Relaxed surfaces of Hf3TeS5 (P31m)

Miller indices refer to the conventional cell with roughly a = 6.4 Å, c = 6.2 Å. A slab's termination, or an adsorbate's site, needn't be the most stable one. Unless it was free, the lattice is the bulk crystal's, which may come from another functional.

A (0001) slab (9 Hf, 15 S and 3 Te atoms), relaxed in r2SCAN+rVV10 with the first 9 atoms held:
27
Lattice="6.3805 0 0 -3.1903 5.5257 0 0 0 30.7518" pbc="T T F"
Te 0 0 13.737
S 3.19 1.842 14.19
S 0 3.684 14.19
Hf 4.206 0 15.62
Hf 1.087 1.883 15.62
Hf -2.103 3.643 15.62
S 2.094 0 17.014
S -1.047 1.814 17.014
S 2.143 3.712 17.014
Te 0 0 7.463
S 3.19 1.842 7.955
S 0 3.684 7.955
Hf 4.209 0 9.372
Hf 1.086 1.88 9.372
Hf -2.105 3.645 9.372
S 2.093 0 10.766
S -1.047 1.813 10.766
S 2.144 3.713 10.766
Te 0 0 19.984
S 3.19 1.842 20.438
S 0 3.684 20.438
Hf 4.205 0 21.869
Hf 1.088 1.884 21.869
Hf -2.102 3.641 21.869
S 2.087 0 23.261
S -1.044 1.808 23.261
S 2.147 3.718 23.261

A (10-10) slab (18 Hf, 30 S and 6 Te atoms), relaxed in r2SCAN+rVV10:
54
Lattice="6.3805 0 0 0 12.4749 0 0 0 31.5771" pbc="T T F"
Te 6.266 11.03 7.034
S 2.252 1.37 7.506
Hf 4.201 0.077 7.875
S 3.059 5.098 9.031
Hf 1.092 0.039 9.236
S 5.526 7.53 9.178
S 3.166 11.01 9.399
S 5.336 1.473 9.469
Hf 1.077 6.24 9.677
Hf 4.275 6.238 10.864
S 0.005 11.044 11.135
S 2.124 1.342 11.232
S 6.357 4.73 11.169
S 2.155 7.645 11.292
Hf 4.281 12.44 11.277
Te 3.213 4.344 12.913
S 5.269 7.539 12.971
Te 3.186 10.523 13.046
Hf 1.014 12.414 13.014
S 5.287 1.362 13.084
Hf 1.002 6.173 13.096
Hf 4.272 6.171 14.847
S 2.134 7.583 14.825
S 2.141 1.315 14.868
S 6.375 4.716 14.854
S 6.377 10.994 14.892
Hf 4.274 12.409 14.934
Hf 1.084 6.171 16.643
S 3.187 4.756 16.685
S 5.332 7.552 16.71
S 3.184 10.954 16.723
Hf 1.082 12.408 16.73
S 5.324 1.346 16.752
Te 6.377 4.286 18.531
S 2.097 7.599 18.493
Hf 4.192 12.411 18.482
S 2.079 1.302 18.606
Hf 4.204 6.176 18.563
Te 0.023 10.582 18.664
S 5.345 1.408 20.285
Hf 1.09 6.203 20.301
S 5.314 7.579 20.345
S 3.195 4.806 20.442
S 3.167 10.967 20.408
Hf 1.085 0.001 20.713
Hf 4.268 0.003 21.9
S 2.146 7.71 22.108
S 6.356 4.773 22.178
Hf 4.282 6.277 22.341
S 2.336 1.293 22.4
S 6.249 11.336 22.546
Hf 1.01 6.315 23.702
S 5.443 7.608 24.071
Te 3.075 4.792 24.543

A (2-1-13) slab (21 Hf, 35 S and 7 Te atoms), relaxed in r2SCAN+rVV10 with the first 27 atoms held:
63
Lattice="11.0514 0 0 5.5257 11.4239 0 0 0 29.3668" pbc="T T F"
Te 11.051 2.379 12.726
S 3.684 2.626 13.105
S 7.368 2.626 13.105
Hf 11.051 5.229 13.116
S 11.051 7.759 13.131
Hf 3.643 5.169 13.155
Hf 7.409 5.169 13.155
S 7.339 7.718 13.157
S 14.764 7.718 13.157
Te 11.051 11.13 14.468
S 7.368 11.377 14.846
S 14.735 11.377 14.846
Hf 1.883 2.496 14.897
Hf 9.168 2.496 14.897
Hf 5.526 2.556 14.857
S 9.238 5.046 14.899
S 12.865 5.046 14.899
S 5.526 5.087 14.873
Te 5.526 8.458 16.209
S 3.712 2.373 16.641
S 7.339 2.373 16.641
S 11.051 2.414 16.614
S 9.21 8.704 16.588
S 12.893 8.704 16.588
Hf 9.168 11.247 16.638
Hf 12.935 11.247 16.638
Hf 5.526 11.307 16.599
S 9.213 11.232 8.274
S 12.89 11.232 8.274
Te 11.051 0.572 8.387
Te 11.051 7.763 9.204
S 7.356 8.096 9.593
S 14.746 8.096 9.593
Hf 11.051 10.499 9.643
Hf 7.452 10.538 9.788
Hf 14.651 10.538 9.788
Te 5.526 5.054 10.963
S 9.212 5.331 11.361
S 12.891 5.331 11.361
Hf 5.526 7.95 11.38
Hf 9.163 7.864 11.453
Hf 12.94 7.864 11.453
S 5.526 10.386 11.586
S 9.252 10.392 11.555
S 12.851 10.392 11.555
Te 11.051 5.729 18.144
Hf 11.051 8.625 18.307
S 3.704 6.071 18.441
S 7.348 6.071 18.441
Hf 7.402 8.562 18.366
Hf 14.701 8.562 18.366
S 7.333 11.126 18.376
S 14.77 11.126 18.376
S 11.051 11.16 18.354
S 5.526 8.63 20.149
S 9.238 8.598 20.157
S 12.865 8.598 20.157
Hf 5.526 6.191 20.284
Hf 9.168 6.164 20.339
Hf 12.934 6.164 20.339
S 3.716 5.547 21.776
S 7.336 5.547 21.776
S 11.051 5.663 21.776

A (10-12) slab (12 Hf, 20 S and 4 Te atoms), relaxed in r2SCAN+rVV10 with the first 16 atoms held:
36
Lattice="6.3805 0 0 0 12.6901 0 0 0 27.4185" pbc="T T F"
Hf 1.087 11.051 11.482
Te 3.19 6.954 11.633
S 2.094 0.687 11.771
Hf 4.278 9.519 12.347
S 5.333 11.797 12.662
S 0 5.572 12.932
Hf 1.016 7.879 13.272
S 2.143 10.144 13.595
S 3.19 3.968 13.837
Hf 4.278 6.239 14.198
Te 0 2.142 14.349
S 5.284 8.565 14.487
Hf 1.087 4.707 15.063
S 2.143 6.985 15.378
S 3.19 0.76 15.648
Hf 4.206 3.067 15.988
S 6.248 2.945 7.712
S 3.163 0.886 8.414
Te 0.031 11.843 8.908
Hf 4.261 2.924 9.007
Hf 1.075 1.861 9.59
S 2.316 3.972 9.88
S 3.182 10.36 10.205
Hf 4.189 12.599 10.599
S 5.339 2.198 11.017
S 6.377 8.778 11.13
S 5.338 5.336 16.311
S 6.367 11.883 16.44
Hf 1.1 1.533 16.865
S 2.095 3.789 17.218
Te 3.1 9.797 17.577
Hf 4.294 12.447 17.834
S 5.313 2.144 18.072
Hf 1.018 11.246 18.509
S 2.162 0.611 19.01
S 5.45 11.533 19.82
